Relaxed point defects in V2O5 (Pnma)

Each is one defect in a periodic cell, named by the atoms that it adds and removes. Nearby atoms may have rearranged, and its site needn't be the most stable one. Unless it was free, the lattice is the bulk crystal's, which may come from another functional.

Rh in place of one V atom (O60RhV23, charge -2), loosely relaxed in r2SCAN+rVV10:
84
Lattice="0 0 9.849 9.8973 0 0 0 10.6659 0" pbc="T T T"
V 3.678 4.436 0.218
V 3.678 8.001 0.219
O 4.235 6.218 0.343
O 0.623 6.219 0.377
O 4.251 2.685 0.478
O 0.64 2.787 0.457
O 0.642 9.649 0.45
O 4.25 9.75 0.476
V 3.678 0.885 0.608
Rh 0.849 0.884 0.915
O 7.093 2.81 1.117
V 0.682 4.48 1.086
O 7.048 6.215 1.071
V 0.682 7.957 1.084
O 7.096 9.626 1.117
O 2.421 4.524 1.482
O 2.421 7.915 1.482
O 2.551 0.884 1.888
O 4.899 0.882 2.54
O 4.899 4.491 2.467
O 9.835 4.523 2.508
O 4.899 7.946 2.467
O 9.834 7.916 2.505
O 9.763 0.879 2.553
O 7.328 0.889 2.852
O 7.371 4.487 3.475
O 7.372 7.949 3.476
O 2.161 2.747 3.792
O 2.103 6.219 3.847
O 2.156 9.687 3.79
V 5.876 0.885 3.862
V 5.649 4.445 3.88
V 5.649 7.991 3.881
V 8.741 0.881 4.016
O 9.246 2.671 4.444
O 9.244 9.762 4.45
O 5.592 2.684 4.457
O 5.597 6.218 4.535
O 5.594 9.751 4.46
O 9.179 6.218 4.627
V 8.662 4.409 4.728
V 8.66 8.021 4.732
V 1.253 2.645 5.099
V 1.252 9.788 5.1
O 7.435 0.885 5.18
V 1.216 6.217 5.176
O 0.785 0.885 5.256
O 4.357 0.884 5.406
O 0.686 4.432 5.352
O 4.318 4.44 5.376
O 0.684 8.002 5.355
O 4.315 7.996 5.374
V 4.263 2.632 5.985
O 7.758 4.342 6.046
V 4.246 6.219 5.994
O 7.754 8.085 6.049
V 4.263 9.804 5.985
O 2.546 2.654 6.378
O 2.533 6.218 6.415
O 2.545 9.781 6.377
O 4.991 2.639 7.413
O 0.027 2.665 7.407
O 0.046 6.216 7.373
O 4.998 6.22 7.408
O 0.026 9.779 7.403
O 4.99 9.796 7.414
O 7.448 6.216 8.34
O 7.456 2.602 8.402
O 7.456 9.833 8.402
O 2.78 4.383 8.746
O 2.781 8.053 8.746
V 9.177 2.677 8.823
V 9.164 6.219 8.773
V 9.178 9.763 8.82
O 2.437 0.887 9.331
O 9.246 0.886 9.423
O 5.607 4.437 9.421
O 9.19 4.463 9.42
O 5.611 7.996 9.422
O 9.191 7.974 9.415
O 5.65 0.884 9.622
V 6.155 6.216 9.596
V 6.174 2.667 9.67
V 6.176 9.766 9.671

Rh in place of one V atom (O60RhV23, atomic moments summing to 1.8 μB), relaxed in r2SCAN+rVV10:
84
Lattice="0 0 9.849 9.8973 0 0 0 10.6659 0" pbc="T T T"
V 3.677 4.469 0.2
V 3.677 7.973 0.199
Rh 3.874 0.888 0.434
O 0.608 2.677 0.435
O 0.611 6.221 0.409
O 4.268 6.221 0.351
O 0.609 9.764 0.434
O 4.318 2.781 0.494
O 4.319 9.661 0.491
V 0.667 4.443 1.044
V 0.667 7.999 1.044
V 0.626 0.888 1.105
O 7.153 2.757 1.111
O 7.11 6.221 1.096
O 7.154 9.685 1.11
O 2.386 4.482 1.449
O 2.387 7.96 1.449
O 2.276 0.888 1.537
O 4.829 0.887 2.375
O 9.734 0.888 2.507
O 4.877 4.528 2.483
O 9.813 4.457 2.458
O 4.877 7.915 2.483
O 9.813 7.985 2.458
O 7.291 0.887 3.445
O 7.354 4.444 3.469
O 7.354 7.998 3.469
V 5.592 0.888 3.816
O 2.152 2.683 3.797
O 2.138 6.22 3.804
O 2.153 9.758 3.798
V 5.64 4.458 3.882
V 5.64 7.984 3.882
O 5.538 2.655 4.443
O 5.538 9.787 4.444
O 9.2 2.667 4.521
O 5.608 6.221 4.542
O 9.2 9.774 4.522
O 9.197 6.221 4.55
V 8.653 0.887 4.671
V 8.649 4.442 4.72
V 8.65 7.998 4.72
V 1.247 2.667 5.109
V 1.248 6.22 5.127
V 1.247 9.774 5.11
O 0.691 0.887 5.271
O 4.308 0.888 5.333
O 0.699 4.439 5.299
O 0.7 8.001 5.299
O 4.329 4.439 5.393
O 4.328 8.002 5.393
O 7.783 0.888 6.006
V 4.245 2.658 5.984
O 7.767 4.427 6.049
V 4.26 6.221 6.009
O 7.767 8.015 6.049
V 4.245 9.783 5.985
O 2.529 2.636 6.381
O 2.538 6.22 6.386
O 2.529 9.806 6.382
O 0.076 6.22 7.348
O 4.996 2.623 7.397
O 0.069 2.654 7.366
O 5.004 6.221 7.422
O 0.069 9.788 7.366
O 4.996 9.82 7.397
O 7.495 6.221 8.349
O 7.483 2.635 8.37
O 7.483 9.805 8.369
O 2.801 4.406 8.714
O 2.8 8.035 8.714
O 2.994 0.89 8.786
V 9.209 2.662 8.776
V 9.212 6.221 8.756
V 9.209 9.779 8.775
O 9.261 0.888 9.398
O 9.252 4.444 9.375
O 5.67 4.46 9.421
O 5.67 7.982 9.421
O 9.253 7.997 9.375
O 5.707 0.888 9.538
V 6.221 6.221 9.618
V 6.236 2.726 9.654
V 6.236 9.716 9.653

Rh in place of one V atom (O60RhV23, charge +2, atomic moments summing to 1.8 μB), loosely relaxed in r2SCAN+rVV10:
84
Lattice="0 0 9.849 9.8973 0 0 0 10.6659 0" pbc="T T T"
V 3.678 4.491 0.289
V 3.678 7.956 0.289
O 0.641 2.645 0.424
O 0.647 6.221 0.422
O 4.225 6.223 0.41
O 0.639 9.796 0.424
Rh 3.92 0.888 0.471
O 4.334 2.709 0.497
O 4.339 9.733 0.503
V 0.557 0.888 1.033
O 7.246 2.777 1.019
V 0.661 4.448 1.043
V 0.66 7.993 1.043
O 7.25 9.663 1.02
O 7.091 6.221 1.07
O 2.342 0.887 1.464
O 2.38 4.407 1.501
O 2.38 8.034 1.501
O 4.812 0.889 2.401
O 9.725 0.889 2.448
O 9.765 4.445 2.423
O 9.766 7.996 2.424
O 4.849 4.45 2.464
O 4.851 7.991 2.464
O 7.28 0.888 3.473
O 7.321 4.435 3.488
O 7.322 8.005 3.487
O 2.103 2.646 3.734
O 2.099 9.795 3.731
V 5.587 0.888 3.849
O 2.118 6.222 3.756
V 5.612 4.444 3.879
V 5.613 7.996 3.879
O 5.531 2.648 4.483
O 9.178 2.663 4.523
O 5.538 6.22 4.497
O 9.186 6.22 4.533
O 5.532 9.793 4.482
O 9.176 9.778 4.524
V 8.63 0.887 4.722
V 8.635 4.447 4.735
V 8.634 7.993 4.735
V 1.231 2.663 5.067
V 1.247 6.221 5.089
V 1.231 9.778 5.067
O 0.67 0.887 5.268
O 0.694 4.438 5.265
O 0.693 8.003 5.266
O 4.333 0.888 5.387
O 4.366 4.431 5.442
O 4.369 8.01 5.443
V 4.252 2.657 6.034
V 4.264 6.221 6.036
V 4.253 9.785 6.034
O 7.765 0.888 6.057
O 7.778 4.445 6.077
O 7.776 7.996 6.076
O 2.528 2.646 6.337
O 2.529 9.794 6.335
O 2.537 6.222 6.356
O 0.081 6.22 7.344
O 0.097 2.649 7.356
O 0.097 9.792 7.356
O 4.939 2.597 7.493
O 4.979 6.22 7.472
O 4.94 9.844 7.493
O 7.499 2.668 8.288
O 7.502 6.22 8.349
O 7.499 9.775 8.288
V 9.218 2.672 8.746
V 9.226 6.22 8.749
V 9.217 9.768 8.746
O 3.12 0.884 8.77
O 2.832 4.381 8.788
O 2.832 8.067 8.788
O 9.215 0.888 9.381
O 9.285 4.438 9.362
O 9.284 8.003 9.363
O 5.635 4.445 9.462
O 5.637 7.998 9.462
O 5.756 0.888 9.566
V 6.294 2.731 9.588
V 6.216 6.221 9.587
V 6.295 9.71 9.59

Rh in place of one V atom (O60RhV23, charge +4), loosely relaxed in r2SCAN+rVV10:
84
Lattice="0 0 9.849 9.8973 0 0 0 10.6659 0" pbc="T T T"
O 2.529 0.886 0.013
O 0.586 2.774 0.295
V 3.686 4.481 0.269
V 3.686 7.966 0.269
O 0.574 9.67 0.308
O 0.64 6.221 0.383
O 4.238 6.223 0.431
O 4.29 2.648 0.452
O 4.293 9.796 0.451
Rh 0.83 0.887 0.572
V 4.273 0.89 0.725
O 7.191 2.749 0.945
O 7.2 9.697 0.935
V 0.68 4.495 1.044
O 7.119 6.222 1.022
V 0.678 7.946 1.048
O 2.382 4.379 1.496
O 2.381 8.066 1.495
O 0.013 0.9 2.303
O 4.671 0.889 2.427
O 4.863 4.41 2.44
O 9.787 4.44 2.428
O 4.863 8.035 2.44
O 9.789 7.995 2.434
O 1.345 0.892 2.495
O 7.327 4.376 3.435
O 7.328 8.069 3.434
O 7.268 0.889 3.558
O 2.147 6.222 3.716
V 5.622 4.448 3.849
V 5.623 7.997 3.849
O 2.238 9.766 3.847
V 5.601 0.89 3.922
O 2.249 2.678 3.857
O 5.557 6.222 4.442
O 5.542 2.626 4.5
O 9.234 2.626 4.472
O 9.197 6.221 4.462
O 5.543 9.819 4.5
O 9.231 9.816 4.477
V 8.656 4.446 4.652
V 8.655 7.995 4.653
V 8.686 0.889 4.811
V 1.27 6.221 5.043
V 1.281 2.689 5.141
V 1.278 9.755 5.139
O 0.713 4.438 5.22
O 0.713 8.005 5.221
O 0.714 0.889 5.304
O 4.368 0.89 5.429
O 4.37 4.429 5.413
O 4.37 8.017 5.412
O 7.823 4.437 6.008
V 4.267 6.222 6.003
O 7.819 8.002 6.008
V 4.26 2.682 6.058
V 4.261 9.763 6.058
O 7.854 0.892 6.162
O 2.539 6.222 6.32
O 2.543 2.637 6.437
O 2.543 9.807 6.431
O 0.087 2.803 7.243
O 0.061 6.223 7.275
O 0.088 9.64 7.251
O 4.968 6.223 7.441
O 4.996 2.638 7.488
O 4.993 9.808 7.49
O 7.498 2.626 8.221
O 7.495 9.816 8.212
O 7.464 6.222 8.28
V 9.197 2.823 8.63
V 9.19 9.62 8.634
V 9.189 6.222 8.668
O 2.819 4.449 8.785
O 2.82 7.998 8.785
O 9.427 0.889 9.098
O 9.212 4.49 9.329
O 9.21 7.953 9.333
O 5.627 4.454 9.417
O 5.629 7.99 9.416
O 5.721 0.89 9.53
V 6.259 2.77 9.496
V 6.259 9.675 9.493
V 6.217 6.222 9.561

Rh in place of one V atom (O60RhV23, charge -1, atomic moments summing to 0.9 μB), loosely relaxed in r2SCAN+rVV10:
84
Lattice="0 0 9.849 9.8973 0 0 0 10.6659 0" pbc="T T T"
V 3.681 4.447 0.191
V 3.681 7.988 0.192
V 3.629 0.885 0.449
O 4.206 2.678 0.416
O 0.657 2.785 0.398
O 0.61 6.218 0.372
O 4.257 6.217 0.363
O 0.658 9.65 0.396
O 4.206 9.757 0.418
Rh 0.819 0.884 0.851
O 7.028 2.649 1.142
V 0.683 4.483 1.064
O 7.083 6.219 1.082
V 0.682 7.954 1.065
O 7.026 9.788 1.144
O 2.413 4.52 1.453
O 2.414 7.916 1.453
O 2.55 0.886 1.783
O 9.74 0.878 2.337
O 4.94 0.886 2.41
O 4.889 4.46 2.47
O 9.836 4.492 2.486
O 9.837 7.946 2.487
O 4.89 7.976 2.471
O 7.365 0.887 3.473
O 7.36 4.449 3.47
O 7.361 7.987 3.472
O 2.229 2.77 3.766
O 2.144 6.214 3.803
O 2.231 9.666 3.764
V 5.648 0.884 3.854
V 5.645 4.443 3.879
V 5.646 7.99 3.881
O 5.59 2.657 4.49
O 9.254 2.671 4.463
O 5.6 6.217 4.524
O 5.59 9.777 4.491
O 9.255 9.764 4.463
O 9.19 6.218 4.575
V 8.719 0.886 4.661
V 8.664 4.429 4.717
V 8.666 8.008 4.718
V 1.283 2.684 5.048
V 1.284 9.749 5.046
V 1.248 6.215 5.123
O 0.776 0.883 5.16
O 4.298 0.886 5.327
O 0.712 4.438 5.31
O 0.713 7.994 5.307
O 4.313 4.438 5.381
O 4.313 7.998 5.383
O 7.908 0.886 6.034
V 4.243 2.656 5.974
O 7.776 4.37 6.044
V 4.255 6.219 5.999
O 7.779 8.068 6.045
V 4.243 9.782 5.975
O 2.518 2.629 6.361
O 2.533 6.218 6.385
O 2.518 9.806 6.36
O 4.973 2.628 7.399
O 0.014 2.685 7.372
O 0.034 6.22 7.359
O 4.991 6.217 7.421
O 0.013 9.749 7.373
O 4.972 9.809 7.4
O 7.436 6.218 8.337
O 7.447 2.62 8.409
O 7.446 9.815 8.41
O 2.797 4.438 8.711
O 2.796 7.999 8.712
V 9.172 2.699 8.787
V 9.151 6.218 8.757
V 9.17 9.735 8.788
O 2.406 0.886 9.175
O 9.245 0.885 9.371
O 9.184 4.462 9.408
O 9.182 7.973 9.411
O 5.556 0.885 9.498
O 5.63 4.428 9.457
O 5.63 8.007 9.457
V 6.171 6.218 9.62
V 6.149 2.644 9.66
V 6.147 9.791 9.661

Rh in place of one V atom (O60RhV23, charge +1, atomic moments summing to 2.7 μB), relaxed in r2SCAN+rVV10:
84
Lattice="0 0 9.849 9.8973 0 0 0 10.6659 0" pbc="T T T"
V 3.675 4.471 0.201
V 3.676 7.97 0.201
O 4.241 6.221 0.344
O 0.63 2.652 0.433
O 0.623 6.221 0.42
O 0.63 9.789 0.433
Rh 3.863 0.887 0.502
O 4.32 2.741 0.492
O 4.322 9.7 0.495
V 0.671 4.446 1.043
V 0.671 7.996 1.044
V 0.592 0.888 1.066
O 7.188 2.758 1.072
O 7.097 6.22 1.074
O 7.19 9.684 1.073
O 2.394 4.45 1.451
O 2.394 7.992 1.451
O 2.32 0.888 1.558
O 4.837 0.889 2.389
O 9.807 4.45 2.446
O 9.807 7.993 2.446
O 9.725 0.888 2.467
O 4.876 4.492 2.466
O 4.877 7.949 2.465
O 7.299 0.888 3.47
O 7.348 4.441 3.482
O 7.348 8.001 3.483
V 5.602 0.888 3.835
O 2.141 2.68 3.771
O 2.125 6.221 3.777
O 2.14 9.762 3.771
V 5.632 4.452 3.874
V 5.632 7.989 3.874
O 5.543 2.652 4.459
O 9.196 2.664 4.525
O 5.58 6.221 4.515
O 5.542 9.789 4.458
O 9.195 9.777 4.526
O 9.192 6.221 4.551
V 8.649 0.887 4.712
V 8.645 4.443 4.735
V 8.644 7.998 4.736
V 1.248 2.669 5.092
V 1.249 6.221 5.107
V 1.247 9.773 5.092
O 0.691 0.888 5.26
O 0.7 4.439 5.291
O 0.699 8.002 5.291
O 4.324 0.888 5.352
O 4.339 4.436 5.402
O 4.339 8.005 5.401
O 7.787 0.888 6.049
V 4.251 2.659 5.999
V 4.262 6.221 6.01
V 4.251 9.782 5.999
O 7.775 4.428 6.071
O 7.774 8.014 6.071
O 2.529 2.633 6.366
O 2.538 6.221 6.369
O 2.529 9.809 6.365
O 0.076 2.648 7.368
O 4.978 2.618 7.428
O 0.082 6.221 7.358
O 4.999 6.221 7.43
O 0.076 9.793 7.368
O 4.978 9.823 7.427
O 7.484 2.638 8.338
O 7.497 6.221 8.345
O 7.484 9.803 8.338
O 2.8 4.397 8.718
O 2.802 8.048 8.718
O 2.964 0.886 8.845
V 9.206 2.666 8.767
V 9.213 6.22 8.759
V 9.206 9.775 8.767
O 9.234 0.888 9.401
O 5.65 4.449 9.435
O 9.266 4.437 9.377
O 5.65 7.993 9.436
O 9.266 8.004 9.377
O 5.695 0.888 9.552
V 6.254 2.72 9.627
V 6.212 6.221 9.597
V 6.255 9.722 9.629

Rh in place of one V atom (O60RhV23, charge +3, atomic moments summing to 2.7 μB), loosely relaxed in r2SCAN+rVV10:
84
Lattice="0 0 9.849 9.8973 0 0 0 10.6659 0" pbc="T T T"
O 0.579 2.744 0.243
V 3.68 8.007 0.22
O 4.275 2.828 0.321
O 4.256 6.213 0.325
O 0.583 6.258 0.319
O 0.626 9.818 0.294
Rh 3.924 0.868 0.522
O 4.374 9.681 0.567
V 0.584 0.946 0.944
O 7.128 2.679 0.943
V 0.557 4.497 0.871
V 4.064 4.517 0.861
O 7.205 6.283 0.91
V 0.639 8.058 0.945
O 7.171 9.753 1.032
O 2.388 4.488 1.098
O 2.354 7.994 1.411
O 2.314 0.414 1.794
O 2.117 1.761 1.857
O 9.551 0.892 2.225
O 4.879 1.027 2.336
O 9.811 4.447 2.327
O 9.761 8.069 2.337
O 4.737 4.519 2.474
O 4.859 7.878 2.454
O 7.333 8.014 3.426
O 7.289 0.956 3.503
O 7.291 4.454 3.454
V 5.601 0.929 3.818
O 2.154 6.231 3.759
V 5.631 8.018 3.845
V 5.665 4.483 3.939
O 2.31 9.707 3.891
O 2.357 2.852 4
O 9.263 2.709 4.444
O 5.492 9.833 4.361
O 9.253 9.825 4.436
O 5.544 2.727 4.472
O 5.617 6.217 4.535
O 9.205 6.247 4.462
V 8.667 8.053 4.648
V 8.717 0.927 4.676
V 8.715 4.473 4.696
V 1.265 6.268 5.081
V 1.299 9.792 5.126
O 0.776 0.936 5.166
V 1.302 2.726 5.2
O 0.715 8.03 5.248
O 4.327 0.943 5.34
O 0.694 4.486 5.301
O 4.362 8.026 5.389
O 4.404 4.476 5.453
O 7.924 0.913 6.049
V 4.227 2.688 6.033
O 7.812 4.438 6.005
V 4.264 6.271 6.037
O 7.82 8.077 5.994
V 4.229 9.816 5.969
O 2.543 6.214 6.364
O 2.531 9.85 6.444
O 2.535 2.696 6.533
O 0.059 2.694 7.228
O 0.056 9.812 7.238
O 0.086 6.262 7.262
O 5.012 2.648 7.429
O 5.003 9.841 7.366
O 4.97 6.26 7.473
O 7.456 2.656 8.209
O 7.477 6.253 8.166
O 7.472 9.868 8.288
V 9.182 2.705 8.627
V 9.183 6.288 8.64
O 2.85 8.107 8.713
V 9.21 9.814 8.652
O 2.795 0.838 9.033
O 9.27 0.938 9.269
O 9.167 4.491 9.264
O 9.235 8.046 9.264
O 5.597 0.901 9.441
O 5.66 8.012 9.388
V 6.221 2.736 9.477
O 5.668 4.499 9.479
V 6.263 6.277 9.465
V 6.255 9.731 9.578
